Relaxed point defects in Sc5Hf4N6 (R-3m)

Each is one defect in a periodic cell, named by the atoms that it adds and removes. Nearby atoms may have rearranged, and its site needn't be the most stable one. Unless it was free, the lattice is the bulk crystal's, which may come from another functional.

O in place of one N atom (Hf28N41OSc35), relaxed in r2SCAN:
105
Lattice="-1.5925 8.275 0 7.9627 -2.7583 0 -11.1477 4.5972 -23.2604" pbc="T T T"
N -4.761 2.757 -21.963
O -9.552 5.519 -21.96
N -6.384 5.522 -21.962
N -11.141 8.261 -21.962
N -7.971 8.265 -21.963
N -4.765 8.288 -21.962
N -9.557 11.05 -21.963
Sc -6.377 3.679 -20.663
Sc -4.775 6.437 -20.663
Sc -9.548 9.188 -20.663
Sc -6.363 9.204 -20.663
Sc -3.213 3.697 -20.64
Sc -7.93 6.455 -20.639
Sc -11.146 11.919 -20.639
N -3.176 1.844 -19.383
N -7.967 4.603 -19.384
N -4.767 4.597 -19.378
N -9.554 7.35 -19.384
N -6.374 7.352 -19.377
N -3.185 7.366 -19.378
N -7.961 10.116 -19.371
Sc -4.778 2.758 -18.08
Sc -1.59 2.76 -18.087
Sc -6.366 5.516 -18.078
Sc -3.183 5.52 -18.078
Sc -7.961 8.28 -18.08
Sc -4.778 8.276 -18.078
Sc -9.55 11.033 -18.08
N -6.369 3.68 -16.759
N -3.183 3.68 -16.757
N -7.961 6.437 -16.756
N -4.776 6.439 -16.76
N -1.592 6.438 -16.759
N -6.368 9.196 -16.759
N -3.184 9.196 -16.756
Hf -3.183 1.841 -15.462
Hf 0.002 1.84 -15.462
Hf -4.775 4.598 -15.46
Hf -1.59 4.599 -15.462
Hf -6.369 7.357 -15.46
Hf -3.183 7.358 -15.46
Hf -7.96 10.115 -15.458
Hf -4.776 2.762 -12.909
Hf -1.59 2.761 -12.91
Hf -6.367 5.52 -12.909
Hf -3.183 5.518 -12.909
Hf 0.002 5.519 -12.908
Hf -4.777 8.278 -12.908
Hf -1.59 8.277 -12.908
Hf -3.182 1.841 -10.352
Hf 0.005 1.841 -10.352
Hf -4.774 4.598 -10.351
Hf -1.589 4.599 -10.352
Hf 1.596 4.597 -10.351
Hf -3.181 7.356 -10.352
Hf 0.006 7.356 -10.351
Hf 3.187 0.002 -7.797
Hf -1.589 2.759 -7.798
Hf 1.596 2.76 -7.798
Hf -3.183 5.518 -7.798
Hf 0.003 5.518 -7.798
Hf -4.775 8.276 -7.798
Hf -1.59 8.276 -7.798
N -1.589 0.919 -6.504
N 1.595 0.92 -6.504
N -3.181 3.678 -6.504
N 0.003 3.678 -6.504
N 3.188 3.679 -6.505
N -1.59 6.437 -6.504
N 1.596 6.437 -6.505
Sc 4.779 -0.918 -5.175
Sc 0.003 1.84 -5.173
Sc 3.187 1.839 -5.173
Sc -1.59 4.598 -5.177
Sc 1.595 4.597 -5.175
Sc -3.182 7.357 -5.174
Sc 0.002 7.357 -5.173
N 3.188 -0.001 -3.887
N -1.59 2.758 -3.884
N 1.597 2.76 -3.887
N 4.779 2.759 -3.884
N 0.003 5.518 -3.884
N 3.188 5.517 -3.883
N -1.591 8.276 -3.887
Sc 6.371 -1.837 -2.604
Sc 1.595 0.92 -2.595
Sc 4.783 0.922 -2.601
Sc -0.001 3.681 -2.602
Sc 3.188 3.679 -2.604
Sc -1.59 6.433 -2.602
Sc 1.595 6.436 -2.604
N 4.77 -0.916 -1.284
N 0.009 1.835 -1.278
N 3.18 1.837 -1.277
N 6.373 1.84 -1.292
N 1.598 4.588 -1.283
N 4.788 4.606 -1.283
N 0.004 7.365 -1.278
Sc 3.218 -0.017 -0.027
Sc 6.382 0.002 -0.001
Sc 1.596 2.796 -0.027
Sc 4.776 2.751 -0.001
Sc -0.003 5.526 -0.001
Sc 3.187 5.518 -0.001
Sc 6.341 5.5 -0.027
